Relaxed structures: amorphous Ge29As22Te49

A learned potential made each cell by melting and quenching, and DFT then relaxed it at 0 K.

A cell of the glass, with its volume free (22 As, 29 Ge and 49 Te atoms), relaxed in r2SCAN+rVV10:
100
Lattice="14.6126 0 0 0 14.6126 0 0 0 14.6126" pbc="T T T"
Te 8.422 7.123 0.033
Te 12.069 14.384 0.018
Te 11.295 4.139 0.184
Ge 13.784 5.752 0.153
Ge 5.825 7.587 0.522
As 1.114 10.311 0.51
Ge 7.419 13.085 0.613
Te 12.396 8.229 0.7
Te 4.465 13.634 0.827
Te 8.799 0.822 0.975
Ge 12.819 2.088 0.968
Ge 4.756 1.533 1.468
Te 3.512 5.184 1.531
Ge 9.476 9.325 1.891
As 3.043 10.73 2.011
Te 7.428 4.479 2.103
Ge 1.635 3.52 2.2
As 14.088 9.637 2.267
Ge 7.027 1.885 2.503
Ge 10.093 4.783 2.498
Te 3.402 8.352 3.13
Te 2.891 1.533 3.324
Te 7.14 9.656 3.337
Ge 9.906 7.13 3.43
Te 11.053 11.269 3.418
Te 7.021 12.437 3.37
Ge 12.903 2.221 3.467
As 0.745 7.98 3.619
Te 1.389 11.845 3.74
Ge 9.524 13.464 3.798
Te 14.413 4.304 3.887
Ge 6.495 6.239 4.142
Te 10.543 2.915 4.271
Te 12.35 7.395 4.47
Te 13.511 0.048 4.801
Te 6.769 1.143 4.973
Ge 2.826 4.673 5.273
As 0.874 9.781 5.312
Ge 11.312 9.6 5.449
Te 8.74 6.165 5.61
Ge 3.192 8.746 5.851
As 3.132 14.053 5.982
Te 5.46 4.639 6.119
Ge 8.755 14.247 6.119
Te 4.769 10.882 6.182
Ge 0.964 0.563 6.396
As 1.86 2.817 6.84
As 9.242 9.265 6.757
As 10.462 1.235 6.967
Te 11.928 5.059 7.057
Te 12.715 11.081 7.057
As 2.649 11.966 7.224
Te 1.723 6.227 7.305
Te 5.72 7.123 7.567
Te 3.933 1.377 7.769
As 10.179 11.433 7.838
As 8.964 2.919 7.909
Te 7.035 13.831 8.112
Te 12.862 7.324 8.348
Ge 0.328 4.09 8.459
Ge 10.336 8.015 8.669
As 0.37 14.342 8.662
As 11.419 14.344 8.734
As 13.271 1.469 8.924
As 10.849 3.925 9.222
Ge 3.648 6.685 9.237
Ge 8.081 1.218 9.493
Te 4.432 4.097 9.622
Te 3.401 12.48 9.723
Te 5.936 9.481 9.9
Ge 2.369 0.645 9.953
As 7.553 5.351 9.985
Te 0.966 9.212 9.969
As 9.905 6.027 10.177
Te 10.329 10.196 10.157
Te 1.908 3.467 10.63
Te 10.115 0.298 10.884
Te 13.594 12.307 11.008
As 6.333 1.835 11.148
Ge 6.953 7.449 11.178
Te 13.507 2.064 11.466
Ge 1.596 11.367 11.53
Ge 4.039 9.28 12.031
Te 7.852 3.776 12.147
Te 13.412 6.03 12.078
Ge 14.505 8.373 12.177
Te 7.003 14.064 12.212
As 8.913 8.357 12.409
Ge 3.184 0.744 12.456
As 7.882 10.582 12.635
Te 4.909 6.715 12.66
Ge 13.855 14.319 12.658
As 4.595 13.316 12.776
Te 12.788 10.142 13.215
Te 1.458 13.959 13.968
Te 4.028 3.089 14.117
Te 1.726 7.989 14.076
Te 5.746 10.147 14.195
Te 0.462 2.89 14.538
Te 9.606 11.466 14.458

A cell of the glass, with its volume free (22 As, 29 Ge and 49 Te atoms), relaxed in r2SCAN+rVV10:
100
Lattice="14.5744 0 0 0 14.5744 0 0 0 14.5744" pbc="T T T"
As 4.53 4.716 0.401
As 8.052 14.326 0.364
Te 2.393 6.317 0.524
Ge 11.617 4.189 0.652
Ge 4.275 8.385 0.668
Te 0.625 3.187 0.787
As 9.31 5.015 0.913
Ge 11.799 7.799 0.899
Ge 0.574 9.238 1
Ge 6.053 12.906 0.977
As 4.225 1.459 1.405
Te 12.742 10.214 1.712
Te 6.588 10.484 1.759
Te 9.242 11.185 2.132
Ge 0.212 12.832 2.246
Te 2.214 10.928 2.441
Ge 2.192 2.28 2.55
Te 9.015 2.963 2.557
Te 9.623 7.032 2.617
Te 4.759 14.006 2.938
Te 12.939 4.108 2.955
Ge 2.688 6.315 3.182
Te 12.07 13.596 3.282
Te 6.449 3.509 3.355
Te 4.805 7.708 3.378
Te 1.498 0.058 3.929
Te 0.457 7.517 3.951
Ge 11.166 5.653 4.294
Te 3.021 3.966 4.38
Ge 1.375 9.863 4.795
Te 10.08 0.416 4.926
As 13.632 0.538 4.883
Te 7.762 13.584 5.038
As 13.77 10.922 5.543
Te 7.779 8.226 5.576
Te 4.865 11.264 5.599
Ge 7.05 3.934 5.853
Te 12.209 7.451 5.863
Te 9.66 4.301 6.098
As 3.396 9.174 6.133
Te 10.586 11.081 6.316
Ge 14.126 13.222 6.459
Te 4.671 1.292 6.562
Te 5.301 5.613 6.811
Ge 10.016 8.566 6.948
Ge 6.721 10.123 7.035
Te 13.491 2.974 7.115
Ge 8.296 11.991 7.061
As 7.16 1.851 7.196
As 1.326 1.982 7.345
Te 2.076 13.057 7.383
Te 1.684 5.853 7.471
Te 14.02 9.832 7.909
Ge 4.457 3.447 8.112
Te 12.537 13.443 8.544
As 3.187 9.283 8.687
Ge 9.87 4.895 8.819
As 2.155 3.685 8.935
Ge 12.575 1.453 9.012
Ge 1.551 11.068 9.034
As 7.919 13.37 9.083
Ge 5.469 10.145 9.206
Ge 1.122 0.324 9.332
As 6.456 2.791 9.407
As 7.43 5.052 9.501
Te 12.824 6.057 9.518
As 0.7 7.192 9.5
Te 8.956 8.465 9.498
Te 10.054 2.09 9.569
As 5.571 12.674 9.566
As 10.731 10.331 10.042
Te 3.518 0.962 10.44
Ge 9.182 12.075 10.779
Te 14.045 1.968 11.121
Te 4.102 5.492 11.064
Te 6.299 8.557 11.061
Te 1.091 12.311 11.33
Ge 12.825 4.35 11.467
As 1.723 6.45 11.707
Te 10.962 13.792 11.698
Ge 10.554 3.421 11.813
Te 8.396 4.896 11.977
Te 13.666 8.783 12.043
Ge 6.216 12.852 11.958
Te 2.893 8.764 12.269
Ge 11.396 10.005 12.424
As 2.496 2.203 12.536
As 7.833 11.076 12.604
Te 7.081 0.651 12.696
As 4.57 3.576 12.769
Ge 0.885 10.311 13.18
Te 13.134 5.678 13.707
Te 9.86 8.374 13.715
As 11.687 12.175 13.661
Te 4.149 12.591 13.668
Te 11.032 1.942 13.96
Ge 2.866 0.385 14.208
Te 6.151 6.664 14.296
Ge 9.275 12.221 14.299
Te 0.45 13.982 14.418

A cell of the glass, with its volume free (22 As, 29 Ge and 49 Te atoms), relaxed in r2SCAN+rVV10:
100
Lattice="14.6908 0 0 0 14.6908 0 0 0 14.6908" pbc="T T T"
Te 12.128 7.825 0.059
As 2.012 13.172 0.054
Ge 9.784 1.335 0.193
Te 14.348 4.04 0.229
Te 3.174 1.529 0.277
Ge 7.963 4.517 0.401
Te 6.994 14.323 0.428
As 3.684 5.475 0.493
Ge 3.826 11.592 0.836
Te 11.262 13.709 0.898
As 6.288 11.894 1.031
Ge 13.635 0.193 1.054
As 4.913 7.485 1.211
Ge 13.909 6.353 1.336
Te 7.375 6.825 1.737
Ge 5.288 1.105 1.78
Te 1.275 7.87 1.787
As 0.7 13.499 2.171
Te 10.691 2.761 2.269
Ge 2.125 0.845 2.609
As 13.217 2.121 2.593
Ge 3.86 4.485 2.785
Te 6.256 3.289 2.87
Te 10.539 6.764 3.148
Te 8.755 10.283 3.205
Te 3.056 10.719 3.192
As 12.747 5.382 3.282
Te 12.944 10.21 3.383
As 6.76 12.053 3.475
As 10.634 14.013 3.475
Te 1.776 3.2 3.721
Te 4.281 14.514 3.811
Ge 10.839 11.6 4.047
As 5.389 10.113 4.23
Ge 1.455 7.426 4.375
Te 12.863 0.163 4.521
Te 3.77 6.267 4.791
As 13.915 6.528 5.118
Te 7.367 5.625 5.403
Ge 12.645 8.642 5.534
Ge 9.938 5.903 5.551
Te 8.297 0.895 5.799
As 11.225 3.824 5.893
Te 1.581 9.505 6.004
Te 4.583 2.648 6.372
Te 10.882 11.732 6.643
As 6.643 13.812 6.7
As 4.897 9.986 6.801
As 13.492 11.867 6.796
Ge 13.247 4.841 6.858
Te 0.079 2.8 7.124
Te 10.585 7.939 7.051
Te 2.629 13.686 7.059
As 14.042 9.478 7.378
Te 7.403 10.227 7.36
Ge 4.741 0.463 7.757
Ge 8.427 2.523 7.841
Ge 7.223 4.71 7.822
As 10.832 2.733 8.092
Ge 3.74 11.718 8.349
Te 1.382 6.597 8.638
Te 4.782 4.197 8.683
Ge 2.017 3.991 8.77
Ge 7.572 13.545 8.962
Ge 13.667 5.899 9.101
Ge 13.079 12.316 9.179
Te 8.623 6.436 9.261
Te 4.495 8.132 9.385
Ge 7.035 8.574 9.391
Te 11.842 14.606 9.428
As 10.932 4.47 9.844
Te 1.882 10.494 9.837
Te 7.87 1.24 10.048
Ge 9.876 12.928 9.961
As 11.257 10.837 10.057
Ge 4.661 0.877 10.294
Te 5.305 12.83 10.321
As 0.474 12.657 10.36
Te 1.897 0.853 10.483
Te 13.519 3.694 10.631
Te 12.207 7.524 10.64
Te 7.895 10.163 11.294
Te 1.962 3.465 11.465
As 9.407 3.589 11.605
Te 5.031 6.465 11.73
Ge 13.202 5.668 12.479
As 11.579 11.354 12.462
Ge 13.856 12.548 12.512
Te 9.601 13.178 12.553
Te 0.814 7.024 12.707
Ge 13.638 8.93 12.667
Te 11.356 2.297 12.87
Te 9.171 5.865 12.898
Te 14.258 0.413 13.202
Te 3.718 10.166 13.281
Ge 5.447 8.262 13.638
Te 5.567 4.227 13.848
Te 7.983 8.957 13.818
Ge 11.552 4.836 14.282
Te 0.166 11.184 14.519

A cell of the glass, with its volume free (22 As, 29 Ge and 49 Te atoms), relaxed in r2SCAN+rVV10:
100
Lattice="14.6691 0 0 0 14.6691 0 0 0 14.6691" pbc="T T T"
Te 3.003 5.387 0.108
Te 10.084 12.851 0.261
As 1.161 14.262 0.401
Te 13.607 4.227 0.927
As 5.904 3.469 1.003
Te 14.468 7.8 1.242
As 1.233 10.33 1.177
Te 3.008 12.604 1.249
Te 2.251 1.708 1.515
Te 6.542 10.823 1.744
Te 13.413 11.214 1.674
Te 7.503 0.08 1.751
Te 9.786 3.173 1.953
Te 11.002 6.949 2.043
Te 6.813 6.529 2.337
Ge 1.994 6.63 2.265
Ge 14.315 13.619 2.273
Te 12.195 0.474 2.379
As 5.671 1.665 2.703
Ge 9.128 5.482 2.994
Ge 7.808 8.899 2.954
Ge 14.401 2.95 3.155
Te 3.643 8.449 3.153
As 10.248 9.124 3.183
Ge 10.879 13.135 3.677
Ge 8.764 14.474 4.032
Te 1.779 4.742 4.071
As 1.523 10.899 4.147
As 3.756 12.038 4.178
As 6.626 3.011 4.562
Te 12.439 4.252 4.641
Te 13.941 8.059 4.622
As 0.368 13.111 4.603
As 2.57 14.21 4.575
As 8.901 2.087 5.044
Te 7.278 9.253 5.539
Te 7.091 13.045 5.493
Te 9.159 5.666 5.63
Ge 6.56 6.593 5.582
Ge 9.953 8.467 5.656
Ge 14.458 5.702 5.861
As 4.91 1.83 5.967
Te 3.346 7.828 6.107
Te 11.869 13.699 6.201
Ge 12.601 2.132 6.349
Ge 2.192 10.211 6.444
Te 0.642 2.066 6.57
Te 11.333 10.751 6.65
As 4.095 11.686 6.766
Ge 6.574 0.376 7.016
Ge 13.302 8.99 6.984
Te 2.607 13.816 7.201
As 8.504 1.758 7.469
Ge 10.06 14.565 7.93
Te 4.698 3.533 7.975
Te 6.642 6.64 8.447
Te 12.487 6.799 8.383
Te 0.508 10.21 8.413
Te 1.481 5.143 8.742
Te 12.069 3.364 8.834
Ge 4.134 7.708 8.795
Te 8.922 12.425 9.065
Ge 0.191 2.351 9.248
Te 5.52 14.155 9.245
Te 13.748 14.208 9.395
Te 8.572 8.35 9.51
Ge 11.514 0.917 9.619
Te 4.6 10.218 9.646
As 14.552 6.949 9.933
Ge 4.832 1.918 10.08
Te 12.208 9.921 10.52
Te 3.444 5.716 10.672
As 7.423 4.357 10.824
Te 2.555 1.052 10.951
Ge 7.768 14.06 11.056
As 10.077 11.251 11.175
As 6.585 2.197 11.831
Te 9.851 4.609 11.818
Te 10.353 0.705 11.923
Ge 0.864 3.095 11.931
Ge 7.468 8.069 11.884
Te 1.318 12.431 11.928
Ge 5.574 9.667 11.956
Ge 13.775 13.811 11.98
Te 13.681 5.717 12.108
As 1.916 8.599 12.196
Ge 11.392 12.894 12.54
As 6.502 5.855 12.586
Te 6.403 12.072 12.687
Te 13.692 1.459 13.2
Te 12.702 10.194 13.331
Ge 0.678 10.378 13.379
Ge 0.9 6.832 13.635
Te 4.663 2.156 13.722
Te 9.218 8.829 13.676
Te 3.929 8.95 13.865
As 8.549 5.392 14.001
Ge 8.185 11.117 14.407
Ge 1.184 3.424 14.475
As 8.097 3.016 14.619

A cell of the glass, with its volume free (22 As, 29 Ge and 49 Te atoms), relaxed in r2SCAN+rVV10:
100
Lattice="14.5566 0 0 0 14.5566 0 0 0 14.5566" pbc="T T T"
As 2.644 3.655 0.189
As 13.497 3.632 0.253
Te 10.602 6.958 0.291
As 11.334 2.364 0.369
As 12.748 13.377 0.669
Te 8.461 14.23 0.758
Ge 8.233 5.939 0.852
As 2.252 12.322 1.022
Ge 4.556 7.058 1.241
Ge 12.435 5.481 1.517
Te 8.449 3.602 1.921
Te 4.378 4.546 1.946
As 13.866 7.44 1.955
Te 9.876 10.435 1.992
As 0.203 2.691 2.219
Te 6.88 7.708 2.218
As 2.398 14.398 2.359
Te 5.532 11.565 2.451
Ge 8.072 12.36 2.55
Te 2.955 8.54 2.706
Te 13.773 11.124 2.736
Te 6.15 1.279 3.219
As 1.234 6.651 3.354
Ge 13.555 0.839 3.461
As 11.634 4.213 3.457
Ge 4.549 13.781 3.478
Te 11.119 14.513 3.45
As 12.54 8.263 3.902
As 14.012 4.18 4.119
Ge 11.453 11.852 4.194
As 0.879 13.854 4.234
Ge 11.515 6.193 4.88
Ge 0.617 11.377 4.984
Te 8.489 13.198 5.025
Te 8.965 6.7 5.113
As 3.101 10.824 5.139
Te 0.22 8.17 5.321
Te 2.708 2.627 5.354
Ge 5.354 2.38 5.459
Te 5.85 4.909 5.506
Te 9.547 2.459 5.641
Te 6.216 9.654 5.57
Te 13.662 2.104 5.842
Te 4.132 13.178 6.027
Ge 1.894 0.217 6.333
Ge 8.24 4.54 6.442
Te 10.38 9.724 6.561
Ge 8.115 11.095 6.566
Te 12.45 13.327 6.775
Ge 11.524 3.134 7.272
Te 12.344 5.667 7.328
Ge 0.079 11.848 7.451
Te 2.834 10.039 7.632
Te 5.865 1.206 7.723
Te 2.086 6.083 7.711
Ge 2.49 3.537 7.907
Ge 9.595 7.196 8.054
Ge 5.552 9.852 8.148
Te 13.69 9.508 8.531
Te 7.231 12.171 8.827
Ge 0.797 14.187 8.828
Te 6.811 7.509 8.962
Ge 11.258 10.235 8.985
Te 4.822 3.356 9.121
Te 8.573 4.716 9.137
Ge 11.416 12.774 9.119
Te 9.467 14.526 9.245
Te 0.522 2.469 9.268
Ge 10.429 2.601 9.471
Te 3.068 13.625 10.141
Te 2.82 5.956 10.358
Ge 8.046 9.422 10.524
Te 10.527 8.216 10.552
Te 13.464 13.213 10.751
Te 13.108 5.47 11.095
As 12.089 3.055 11.327
Te 1.547 9.386 11.36
Ge 0.961 4.271 11.537
Te 6.284 13.859 11.603
Ge 14.502 11.26 12.322
Te 9.857 11.689 12.346
Ge 3.075 0.26 12.491
Te 8.444 1.843 12.49
Te 4.108 2.758 12.642
Te 7.071 8.515 12.843
As 4.506 11.227 12.752
As 10.353 3.662 13.027
Te 0.66 0.868 13.229
Te 11.828 0.373 13.321
Te 6.899 5.266 13.263
As 4.069 7.378 13.357
Ge 7.65 12.598 13.38
Te 12.936 9.59 13.566
As 2.816 9.557 13.686
Te 1.693 5.994 13.949
Ge 0.377 12.966 14.109
As 4.13 13.275 14.151
As 6.36 10.609 14.252
As 6.821 2.872 14.37
Ge 11.329 11.43 14.495

A cell of the glass, with its volume free (22 As, 29 Ge and 49 Te atoms), relaxed in r2SCAN+rVV10:
100
Lattice="14.538 0 0 0 14.538 0 0 0 14.538" pbc="T T T"
Te 7.527 3.028 0.016
Te 9.947 5.98 0.401
Te 2.917 7.57 0.385
Ge 0.595 11.341 0.663
Te 13.695 13.52 1.177
Te 9.972 0.2 1.326
Te 0.569 4.193 1.255
Te 1.867 0.631 1.382
Te 13.303 7.953 1.701
As 6.833 11.566 1.75
As 4.286 1.756 1.786
Ge 10.466 12.277 2.025
Te 6.169 6.565 2.066
Te 2.899 10.85 2.267
Ge 13.235 2.65 2.565
Te 9.799 8.816 2.612
Ge 2.699 13.359 3.097
Te 5.143 14.266 3.249
As 8.746 11.077 3.275
As 12.599 12.119 3.274
Te 11.614 4.658 3.463
Te 3.401 3.425 3.62
As 10.352 1.086 3.72
Te 7.558 2.944 3.828
Ge 5.613 4.68 3.773
Te 5.35 10.719 3.762
Te 1.889 6.924 4.207
As 12.134 14.083 4.678
Te 0.179 2.765 4.859
As 9.248 6.382 4.99
Te 8.468 14.082 5.021
As 1.28 9.386 5.112
As 13.249 5.458 5.342
As 12.277 7.765 5.329
Te 7.082 7.908 5.299
As 10.998 10.716 5.508
Te 1.602 13.058 5.529
Ge 14.341 0.371 5.684
Ge 8.582 4.189 5.892
Ge 5.538 5.897 5.934
Ge 10.483 12.998 6.239
As 10.702 3.022 6.333
Ge 3.272 6.837 6.413
Te 5.251 0.871 6.704
Ge 13.98 8.841 6.714
Te 3.346 9.43 6.784
As 10.607 6.994 6.983
As 12.887 11.067 7.12
Te 7.308 11.49 7.091
Ge 9.374 9.578 7.341
Te 3.023 2.414 7.444
As 11.948 4.869 7.425
Te 6.761 4.512 7.738
As 1.888 5.578 8.059
Te 13.684 0.775 8.182
Te 9.552 1.751 8.37
As 10.516 13.766 8.641
Te 0.206 7.568 8.875
Ge 8.074 13.168 8.968
Ge 6.063 0.154 9.053
Te 11.211 10.559 9.129
Te 0.887 11.528 9.101
Te 7.818 7.969 9.313
As 6.235 9.988 9.49
As 4.241 13.2 9.812
Te 3.688 5.886 9.927
Ge 0.614 13.991 9.943
Ge 3.221 2.579 10.155
Te 6.1 2.373 10.483
Te 9.448 4.386 10.849
Te 0.303 3.631 10.902
Ge 11.504 6.25 10.877
As 2.724 0.218 10.956
Ge 11.216 2.165 11.092
Ge 1.2 9.947 11.215
Te 7.686 11.61 11.156
Te 4.029 9.109 11.296
Te 9.977 8.466 11.539
Ge 5.29 12.582 11.933
Te 13.486 14.281 11.935
Te 9.482 0.202 11.969
Ge 2.161 5.114 12.009
Te 13.047 9.043 11.981
Te 6.337 6.666 12.414
Ge 7.242 1.336 12.616
Te 1.733 12.118 12.908
As 1.178 7.144 13.029
Ge 8.28 5.046 13.11
Ge 0.034 2.105 13.23
Ge 11.961 5.461 13.277
As 4.171 10.843 13.282
Te 3.748 3.611 13.502
Te 11.94 2.851 13.749
Te 5.779 14.182 13.898
Te 10.933 11.256 14.193
Ge 4.811 5.857 14.438
Ge 14.001 6.115 14.507
Ge 9.431 8.832 14.483
Te 6.819 9.577 14.521
Ge 13.247 9.87 14.451
